Relaxed structures from a DFT study of Ir(CH2CCH2)(CO)3 adsorbed on Ir(111)

They can include metastable forms and reference structures, such as a clean host or a free molecule. Learned potentials proposed many of the starting structures, and made any amorphous part.

A slab (C6H4Ir151O3), relaxed in rev-vdW-DF2 with the first 100 atoms held:
164
Lattice="13.643 0 0 -6.8215 11.8152 0 0 0 30" pbc="T T F"
Ir 1.364 0.788 6
Ir 4.093 0.788 6
Ir 6.821 0.788 6
Ir 9.55 0.788 6
Ir 12.279 0.788 6
Ir 0 3.151 6
Ir 2.729 3.151 6
Ir 5.457 3.151 6
Ir 8.186 3.151 6
Ir 10.914 3.151 6
Ir -1.364 5.514 6
Ir 1.364 5.514 6
Ir 4.093 5.514 6
Ir 6.822 5.514 6
Ir 9.55 5.514 6
Ir -2.729 7.877 6
Ir 0 7.877 6
Ir 2.729 7.877 6
Ir 5.457 7.877 6
Ir 8.186 7.877 6
Ir -4.093 10.24 6
Ir -1.364 10.24 6
Ir 1.364 10.24 6
Ir 4.093 10.24 6
Ir 6.822 10.24 6
Ir 0 0 8.228
Ir 2.729 0 8.228
Ir 5.457 0 8.228
Ir 8.186 0 8.228
Ir 10.914 0 8.228
Ir -1.364 2.363 8.228
Ir 1.364 2.363 8.228
Ir 4.093 2.363 8.228
Ir 6.822 2.363 8.228
Ir 9.55 2.363 8.228
Ir -2.729 4.726 8.228
Ir 0 4.726 8.228
Ir 2.729 4.726 8.228
Ir 5.457 4.726 8.228
Ir 8.186 4.726 8.228
Ir -4.093 7.089 8.228
Ir -1.364 7.089 8.228
Ir 1.364 7.089 8.228
Ir 4.093 7.089 8.228
Ir 6.821 7.089 8.228
Ir -5.457 9.452 8.228
Ir -2.729 9.452 8.228
Ir 0 9.452 8.228
Ir 2.729 9.452 8.228
Ir 5.457 9.452 8.228
Ir 0 1.575 10.456
Ir 2.729 1.575 10.456
Ir 5.457 1.575 10.456
Ir 8.186 1.575 10.456
Ir 10.914 1.575 10.456
Ir -1.364 3.938 10.456
Ir 1.364 3.938 10.456
Ir 4.093 3.938 10.456
Ir 6.822 3.938 10.456
Ir 9.55 3.938 10.456
Ir -2.729 6.301 10.456
Ir 0 6.301 10.456
Ir 2.729 6.301 10.456
Ir 5.457 6.301 10.456
Ir 8.186 6.301 10.456
Ir -4.093 8.665 10.456
Ir -1.364 8.665 10.456
Ir 1.364 8.665 10.456
Ir 4.093 8.665 10.456
Ir 6.821 8.665 10.456
Ir -5.457 11.027 10.456
Ir -2.729 11.027 10.456
Ir 0 11.027 10.456
Ir 2.729 11.027 10.456
Ir 5.457 11.027 10.456
Ir 1.364 0.788 12.684
Ir 4.093 0.788 12.684
Ir 6.821 0.788 12.684
Ir 9.55 0.788 12.684
Ir 12.279 0.788 12.684
Ir 0 3.151 12.684
Ir 2.729 3.151 12.684
Ir 5.457 3.151 12.684
Ir 8.186 3.151 12.684
Ir 10.914 3.151 12.684
Ir -1.364 5.514 12.684
Ir 1.364 5.514 12.684
Ir 4.093 5.514 12.684
Ir 6.822 5.514 12.684
Ir 9.55 5.514 12.684
Ir -2.729 7.877 12.684
Ir 0 7.877 12.684
Ir 2.729 7.877 12.684
Ir 5.457 7.877 12.684
Ir 8.186 7.877 12.684
Ir -4.093 10.24 12.684
Ir -1.364 10.24 12.684
Ir 1.364 10.24 12.684
Ir 4.093 10.24 12.684
Ir 6.822 10.24 12.684
Ir -0.003 0.005 14.9
Ir 2.731 0.002 14.893
Ir 5.466 0.005 14.895
Ir 8.196 0.013 14.929
Ir -1.361 2.388 14.912
Ir 1.363 2.368 14.893
Ir 4.1 2.364 14.899
Ir 6.85 2.357 14.918
Ir 9.557 2.363 14.942
Ir -2.719 4.714 14.943
Ir -0.016 4.718 14.916
Ir 2.724 4.731 14.898
Ir 5.464 4.725 14.899
Ir 8.2 4.713 14.914
Ir -1.364 7.08 14.896
Ir 1.365 7.091 14.902
Ir 4.09 7.095 14.895
Ir 6.825 7.085 14.898
Ir 9.553 7.08 14.9
Ir -5.458 9.452 14.894
Ir -2.724 9.451 14.891
Ir 0.007 9.453 14.892
Ir 2.728 9.469 14.917
Ir 5.452 9.456 14.892
Ir 4.074 11.804 14.898
Ir 10.998 1.521 17.031
Ir 0.032 1.563 17.074
Ir 2.733 1.572 17.079
Ir 5.432 1.582 17.068
Ir 1.397 3.934 17.075
Ir 4.081 3.949 17.079
Ir 6.785 3.963 17.067
Ir 0.01 6.34 17.08
Ir 2.736 6.307 17.081
Ir 5.445 6.314 17.083
Ir 8.164 6.337 17.073
Ir -2.726 6.353 17.08
Ir -4.097 8.675 17.077
Ir -1.369 8.67 17.083
Ir 1.358 8.66 17.079
Ir 4.099 8.664 17.081
Ir 6.819 8.672 17.079
Ir -5.452 11.028 17.078
Ir -2.738 11.029 17.077
Ir -0.036 10.995 17.064
Ir 5.467 11.007 17.072
Ir 9.492 4.011 17.234
Ir 2.727 11.028 17.208
Ir 8.116 1.555 17.31
Ir -1.326 3.954 17.413
C -0.914 4.253 19.196
C 8.968 1.093 19.327
Ir 10.438 2.495 19.316
C 9.358 4.185 19.259
C 2.552 11.478 19.301
C 7.604 1.483 19.446
H 6.862 0.71 19.678
H 1.79 10.815 19.743
H 3.539 11.286 19.739
H 7.348 2.476 19.82
O 8.885 4.905 20.07
O -0.551 4.524 20.264
C 10.986 2.206 21.073
O 11.358 2.006 22.151

A slab (C6H4Ir151O3), relaxed in rev-vdW-DF2 with the first 100 atoms held:
164
Lattice="13.643 0 0 -6.8215 11.8152 0 0 0 30" pbc="T T F"
Ir 1.364 0.788 6
Ir 4.093 0.788 6
Ir 6.821 0.788 6
Ir 9.55 0.788 6
Ir 12.279 0.788 6
Ir 0 3.151 6
Ir 2.729 3.151 6
Ir 5.457 3.151 6
Ir 8.186 3.151 6
Ir 10.914 3.151 6
Ir -1.364 5.514 6
Ir 1.364 5.514 6
Ir 4.093 5.514 6
Ir 6.822 5.514 6
Ir 9.55 5.514 6
Ir -2.729 7.877 6
Ir 0 7.877 6
Ir 2.729 7.877 6
Ir 5.457 7.877 6
Ir 8.186 7.877 6
Ir -4.093 10.24 6
Ir -1.364 10.24 6
Ir 1.364 10.24 6
Ir 4.093 10.24 6
Ir 6.822 10.24 6
Ir 0 0 8.228
Ir 2.729 0 8.228
Ir 5.457 0 8.228
Ir 8.186 0 8.228
Ir 10.914 0 8.228
Ir -1.364 2.363 8.228
Ir 1.364 2.363 8.228
Ir 4.093 2.363 8.228
Ir 6.822 2.363 8.228
Ir 9.55 2.363 8.228
Ir -2.729 4.726 8.228
Ir 0 4.726 8.228
Ir 2.729 4.726 8.228
Ir 5.457 4.726 8.228
Ir 8.186 4.726 8.228
Ir -4.093 7.089 8.228
Ir -1.364 7.089 8.228
Ir 1.364 7.089 8.228
Ir 4.093 7.089 8.228
Ir 6.821 7.089 8.228
Ir -5.457 9.452 8.228
Ir -2.729 9.452 8.228
Ir 0 9.452 8.228
Ir 2.729 9.452 8.228
Ir 5.457 9.452 8.228
Ir 0 1.575 10.456
Ir 2.729 1.575 10.456
Ir 5.457 1.575 10.456
Ir 8.186 1.575 10.456
Ir 10.914 1.575 10.456
Ir -1.364 3.938 10.456
Ir 1.364 3.938 10.456
Ir 4.093 3.938 10.456
Ir 6.822 3.938 10.456
Ir 9.55 3.938 10.456
Ir -2.729 6.301 10.456
Ir 0 6.301 10.456
Ir 2.729 6.301 10.456
Ir 5.457 6.301 10.456
Ir 8.186 6.301 10.456
Ir -4.093 8.665 10.456
Ir -1.364 8.665 10.456
Ir 1.364 8.665 10.456
Ir 4.093 8.665 10.456
Ir 6.821 8.665 10.456
Ir -5.457 11.027 10.456
Ir -2.729 11.027 10.456
Ir 0 11.027 10.456
Ir 2.729 11.027 10.456
Ir 5.457 11.027 10.456
Ir 1.364 0.788 12.684
Ir 4.093 0.788 12.684
Ir 6.821 0.788 12.684
Ir 9.55 0.788 12.684
Ir 12.279 0.788 12.684
Ir 0 3.151 12.684
Ir 2.729 3.151 12.684
Ir 5.457 3.151 12.684
Ir 8.186 3.151 12.684
Ir 10.914 3.151 12.684
Ir -1.364 5.514 12.684
Ir 1.364 5.514 12.684
Ir 4.093 5.514 12.684
Ir 6.822 5.514 12.684
Ir 9.55 5.514 12.684
Ir -2.729 7.877 12.684
Ir 0 7.877 12.684
Ir 2.729 7.877 12.684
Ir 5.457 7.877 12.684
Ir 8.186 7.877 12.684
Ir -4.093 10.24 12.684
Ir -1.364 10.24 12.684
Ir 1.364 10.24 12.684
Ir 4.093 10.24 12.684
Ir 6.822 10.24 12.684
Ir -1.362 2.394 14.942
Ir 1.359 2.36 14.895
Ir 4.094 2.359 14.895
Ir 6.826 2.36 14.895
Ir 9.559 2.363 14.897
Ir -2.725 4.737 14.928
Ir -0.009 4.73 14.898
Ir 2.723 4.727 14.903
Ir 5.462 4.726 14.895
Ir 8.194 4.734 14.902
Ir -4.095 7.093 14.895
Ir -1.372 7.092 14.92
Ir 1.352 7.097 14.93
Ir 4.09 7.088 14.896
Ir 6.826 7.087 14.891
Ir -5.45 9.444 14.905
Ir -2.716 9.435 14.91
Ir -0.004 9.44 14.919
Ir 2.72 9.44 14.905
Ir 5.458 9.446 14.9
Ir -4.088 11.807 14.899
Ir -1.363 11.805 14.896
Ir 1.367 11.803 14.895
Ir 4.095 11.809 14.898
Ir 6.819 11.813 14.9
Ir 0.02 1.544 17.081
Ir 10.894 1.533 17.079
Ir 2.733 1.565 17.082
Ir 5.453 1.576 17.079
Ir 8.18 1.56 17.082
Ir 1.393 3.908 17.072
Ir 4.093 3.937 17.082
Ir 6.804 3.92 17.081
Ir 9.514 3.863 17.075
Ir 0.015 6.266 17.062
Ir 2.754 6.29 17.077
Ir 5.47 6.291 17.078
Ir -4.089 8.699 17.078
Ir 4.1 8.655 17.08
Ir 6.817 8.664 17.08
Ir -5.463 11.023 17.084
Ir -2.724 11.03 17.081
Ir 2.731 11.017 17.078
Ir 5.462 11.01 17.083
Ir 0.001 11.066 17.068
Ir 8.169 6.294 17.173
Ir 1.382 8.659 17.183
Ir -1.366 3.864 17.349
Ir -2.751 6.292 17.252
Ir -1.363 8.688 17.269
C 9.451 6.18 18.724
C -0.698 8.352 19.107
C 0.739 8.695 19.212
C -1.616 3.719 19.281
Ir -1.085 5.762 19.334
H 0.856 9.728 19.582
H 1.33 8.012 19.844
O 9.409 6.11 19.91
O 11.697 3.051 20.195
C -1.416 7.733 20.181
H -2.506 7.828 20.184
C 0.319 5.421 20.5
O 1.26 5.23 21.144
H -0.952 7.834 21.171

A slab (C6H4Ir151O3), relaxed in rev-vdW-DF2 with the first 100 atoms held:
164
Lattice="13.643 0 0 -6.8215 11.8152 0 0 0 30" pbc="T T F"
Ir 1.364 0.788 6
Ir 4.093 0.788 6
Ir 6.821 0.788 6
Ir 9.55 0.788 6
Ir 12.279 0.788 6
Ir 0 3.151 6
Ir 2.729 3.151 6
Ir 5.457 3.151 6
Ir 8.186 3.151 6
Ir 10.914 3.151 6
Ir -1.364 5.514 6
Ir 1.364 5.514 6
Ir 4.093 5.514 6
Ir 6.822 5.514 6
Ir 9.55 5.514 6
Ir -2.729 7.877 6
Ir 0 7.877 6
Ir 2.729 7.877 6
Ir 5.457 7.877 6
Ir 8.186 7.877 6
Ir -4.093 10.24 6
Ir -1.364 10.24 6
Ir 1.364 10.24 6
Ir 4.093 10.24 6
Ir 6.822 10.24 6
Ir 0 0 8.228
Ir 2.729 0 8.228
Ir 5.457 0 8.228
Ir 8.186 0 8.228
Ir 10.914 0 8.228
Ir -1.364 2.363 8.228
Ir 1.364 2.363 8.228
Ir 4.093 2.363 8.228
Ir 6.822 2.363 8.228
Ir 9.55 2.363 8.228
Ir -2.729 4.726 8.228
Ir 0 4.726 8.228
Ir 2.729 4.726 8.228
Ir 5.457 4.726 8.228
Ir 8.186 4.726 8.228
Ir -4.093 7.089 8.228
Ir -1.364 7.089 8.228
Ir 1.364 7.089 8.228
Ir 4.093 7.089 8.228
Ir 6.821 7.089 8.228
Ir -5.457 9.452 8.228
Ir -2.729 9.452 8.228
Ir 0 9.452 8.228
Ir 2.729 9.452 8.228
Ir 5.457 9.452 8.228
Ir 0 1.575 10.456
Ir 2.729 1.575 10.456
Ir 5.457 1.575 10.456
Ir 8.186 1.575 10.456
Ir 10.914 1.575 10.456
Ir -1.364 3.938 10.456
Ir 1.364 3.938 10.456
Ir 4.093 3.938 10.456
Ir 6.822 3.938 10.456
Ir 9.55 3.938 10.456
Ir -2.729 6.301 10.456
Ir 0 6.301 10.456
Ir 2.729 6.301 10.456
Ir 5.457 6.301 10.456
Ir 8.186 6.301 10.456
Ir -4.093 8.665 10.456
Ir -1.364 8.665 10.456
Ir 1.364 8.665 10.456
Ir 4.093 8.665 10.456
Ir 6.821 8.665 10.456
Ir -5.457 11.027 10.456
Ir -2.729 11.027 10.456
Ir 0 11.027 10.456
Ir 2.729 11.027 10.456
Ir 5.457 11.027 10.456
Ir 1.364 0.788 12.684
Ir 4.093 0.788 12.684
Ir 6.821 0.788 12.684
Ir 9.55 0.788 12.684
Ir 12.279 0.788 12.684
Ir 0 3.151 12.684
Ir 2.729 3.151 12.684
Ir 5.457 3.151 12.684
Ir 8.186 3.151 12.684
Ir 10.914 3.151 12.684
Ir -1.364 5.514 12.684
Ir 1.364 5.514 12.684
Ir 4.093 5.514 12.684
Ir 6.822 5.514 12.684
Ir 9.55 5.514 12.684
Ir -2.729 7.877 12.684
Ir 0 7.877 12.684
Ir 2.729 7.877 12.684
Ir 5.457 7.877 12.684
Ir 8.186 7.877 12.684
Ir -4.093 10.24 12.684
Ir -1.364 10.24 12.684
Ir 1.364 10.24 12.684
Ir 4.093 10.24 12.684
Ir 6.822 10.24 12.684
Ir 1.362 2.361 14.904
Ir 4.084 2.361 14.897
Ir 6.818 2.358 14.89
Ir 9.549 2.358 14.898
Ir 12.28 2.357 14.893
Ir -2.726 4.724 14.894
Ir 0.008 4.73 14.902
Ir 2.727 4.748 14.928
Ir 5.45 4.728 14.89
Ir 8.183 4.724 14.898
Ir -1.353 7.09 14.902
Ir 1.378 7.095 14.934
Ir 4.085 7.094 14.922
Ir 6.816 7.097 14.915
Ir 9.548 7.088 14.892
Ir -2.73 9.448 14.905
Ir 0.019 9.437 14.927
Ir 2.732 9.44 14.922
Ir 8.169 9.444 14.915
Ir 5.468 9.457 14.92
Ir -4.104 11.807 14.899
Ir -1.368 11.806 14.896
Ir 1.367 11.805 14.889
Ir 4.1 11.805 14.913
Ir 6.809 11.801 14.914
Ir -0.008 1.579 17.084
Ir 2.723 1.561 17.084
Ir 5.448 1.57 17.08
Ir 8.172 1.582 17.079
Ir 10.905 1.602 17.078
Ir -1.371 3.933 17.082
Ir 1.346 3.913 17.082
Ir 4.104 3.899 17.075
Ir 6.824 3.922 17.077
Ir 9.547 3.936 17.08
Ir 5.479 6.235 17.06
Ir -2.735 6.297 17.081
Ir -0.037 6.277 17.083
Ir 8.202 6.28 17.078
Ir -4.093 8.658 17.08
Ir -1.395 8.658 17.079
Ir 4.129 8.685 17.092
Ir -5.453 11.029 17.082
Ir -2.743 11.029 17.083
Ir -0.025 11.057 17.075
Ir 2.685 11.081 17.061
Ir 6.845 8.628 17.184
Ir 5.438 11.069 17.184
Ir 2.737 6.231 17.289
Ir 1.309 8.706 17.287
C 4.924 9.144 19.022
C 6.206 8.452 19.241
C 4.961 10.601 19.239
C 2.789 6.013 19.285
C 1.119 8.8 19.282
Ir 3.05 8.059 19.415
H 6.139 7.387 19.5
H 4.003 11.073 19.493
H 6.918 8.981 19.893
H 5.771 10.957 19.894
O 2.755 5.166 20.107
O 0.346 9.138 20.107
C 3.155 8.123 21.285
O 3.237 8.173 22.435

A slab (C6H4Ir151O3), relaxed in rev-vdW-DF2 with the first 100 atoms held:
164
Lattice="13.643 0 0 -6.8215 11.8152 0 0 0 30" pbc="T T F"
Ir 1.364 0.788 6
Ir 4.093 0.788 6
Ir 6.821 0.788 6
Ir 9.55 0.788 6
Ir 12.279 0.788 6
Ir 0 3.151 6
Ir 2.729 3.151 6
Ir 5.457 3.151 6
Ir 8.186 3.151 6
Ir 10.914 3.151 6
Ir -1.364 5.514 6
Ir 1.364 5.514 6
Ir 4.093 5.514 6
Ir 6.822 5.514 6
Ir 9.55 5.514 6
Ir -2.729 7.877 6
Ir 0 7.877 6
Ir 2.729 7.877 6
Ir 5.457 7.877 6
Ir 8.186 7.877 6
Ir -4.093 10.24 6
Ir -1.364 10.24 6
Ir 1.364 10.24 6
Ir 4.093 10.24 6
Ir 6.822 10.24 6
Ir 0 0 8.228
Ir 2.729 0 8.228
Ir 5.457 0 8.228
Ir 8.186 0 8.228
Ir 10.914 0 8.228
Ir -1.364 2.363 8.228
Ir 1.364 2.363 8.228
Ir 4.093 2.363 8.228
Ir 6.822 2.363 8.228
Ir 9.55 2.363 8.228
Ir -2.729 4.726 8.228
Ir 0 4.726 8.228
Ir 2.729 4.726 8.228
Ir 5.457 4.726 8.228
Ir 8.186 4.726 8.228
Ir -4.093 7.089 8.228
Ir -1.364 7.089 8.228
Ir 1.364 7.089 8.228
Ir 4.093 7.089 8.228
Ir 6.821 7.089 8.228
Ir -5.457 9.452 8.228
Ir -2.729 9.452 8.228
Ir 0 9.452 8.228
Ir 2.729 9.452 8.228
Ir 5.457 9.452 8.228
Ir 0 1.575 10.456
Ir 2.729 1.575 10.456
Ir 5.457 1.575 10.456
Ir 8.186 1.575 10.456
Ir 10.914 1.575 10.456
Ir -1.364 3.938 10.456
Ir 1.364 3.938 10.456
Ir 4.093 3.938 10.456
Ir 6.822 3.938 10.456
Ir 9.55 3.938 10.456
Ir -2.729 6.301 10.456
Ir 0 6.301 10.456
Ir 2.729 6.301 10.456
Ir 5.457 6.301 10.456
Ir 8.186 6.301 10.456
Ir -4.093 8.665 10.456
Ir -1.364 8.665 10.456
Ir 1.364 8.665 10.456
Ir 4.093 8.665 10.456
Ir 6.821 8.665 10.456
Ir -5.457 11.027 10.456
Ir -2.729 11.027 10.456
Ir 0 11.027 10.456
Ir 2.729 11.027 10.456
Ir 5.457 11.027 10.456
Ir 1.364 0.788 12.684
Ir 4.093 0.788 12.684
Ir 6.821 0.788 12.684
Ir 9.55 0.788 12.684
Ir 12.279 0.788 12.684
Ir 0 3.151 12.684
Ir 2.729 3.151 12.684
Ir 5.457 3.151 12.684
Ir 8.186 3.151 12.684
Ir 10.914 3.151 12.684
Ir -1.364 5.514 12.684
Ir 1.364 5.514 12.684
Ir 4.093 5.514 12.684
Ir 6.822 5.514 12.684
Ir 9.55 5.514 12.684
Ir -2.729 7.877 12.684
Ir 0 7.877 12.684
Ir 2.729 7.877 12.684
Ir 5.457 7.877 12.684
Ir 8.186 7.877 12.684
Ir -4.093 10.24 12.684
Ir -1.364 10.24 12.684
Ir 1.364 10.24 12.684
Ir 4.093 10.24 12.684
Ir 6.822 10.24 12.684
Ir 0.001 0.003 14.9
Ir 2.74 0.004 14.904
Ir 8.178 0.005 14.91
Ir 10.913 0.002 14.9
Ir 1.372 2.366 14.89
Ir 4.109 2.367 14.925
Ir 6.816 2.362 14.919
Ir 9.541 2.364 14.9
Ir 12.276 2.365 14.892
Ir 0.004 4.731 14.897
Ir 2.748 4.716 14.926
Ir 5.461 4.712 14.929
Ir 8.162 4.712 14.936
Ir 10.907 4.73 14.9
Ir -4.092 7.094 14.905
Ir -1.364 7.097 14.895
Ir 1.366 7.09 14.904
Ir 4.095 7.081 14.9
Ir 6.823 7.081 14.901
Ir -5.452 9.456 14.895
Ir -2.722 9.47 14.905
Ir -0.004 9.463 14.905
Ir 2.725 9.454 14.892
Ir 5.461 9.452 14.895
Ir -1.367 11.806 14.904
Ir 5.466 1.537 17.116
Ir -0.017 1.584 17.08
Ir 2.653 1.586 17.061
Ir 8.223 1.578 17.081
Ir 10.921 1.578 17.083
Ir -1.371 3.945 17.082
Ir 1.326 3.944 17.076
Ir 9.579 3.941 17.08
Ir -2.724 6.307 17.084
Ir -0.012 6.311 17.082
Ir 2.717 6.328 17.078
Ir 8.205 6.347 17.077
Ir 5.452 6.352 17.076
Ir -1.37 8.646 17.073
Ir -4.088 8.69 17.088
Ir 1.371 8.66 17.079
Ir 4.092 8.674 17.08
Ir 6.824 8.678 17.083
Ir -5.467 11.024 17.084
Ir 2.742 11.028 17.078
Ir 5.459 11.032 17.083
Ir 0.039 10.996 17.154
Ir -2.741 11.061 17.208
Ir 4.026 3.958 17.256
Ir 6.87 3.989 17.316
C 4.989 0.23 18.829
C -0.59 11.29 19.147
C 3.94 4.084 19.278
C 7.036 4.352 19.253
Ir 5.52 2.833 19.425
H -0.782 10.324 19.64
H 6.982 0.054 19.711
H 3.281 1.314 19.659
C 4.328 1.033 19.857
O 7.623 4.997 20.044
O 3.265 4.62 20.088
H 4.467 0.671 20.884
C 5.787 2.947 21.283
O 5.963 2.988 22.421
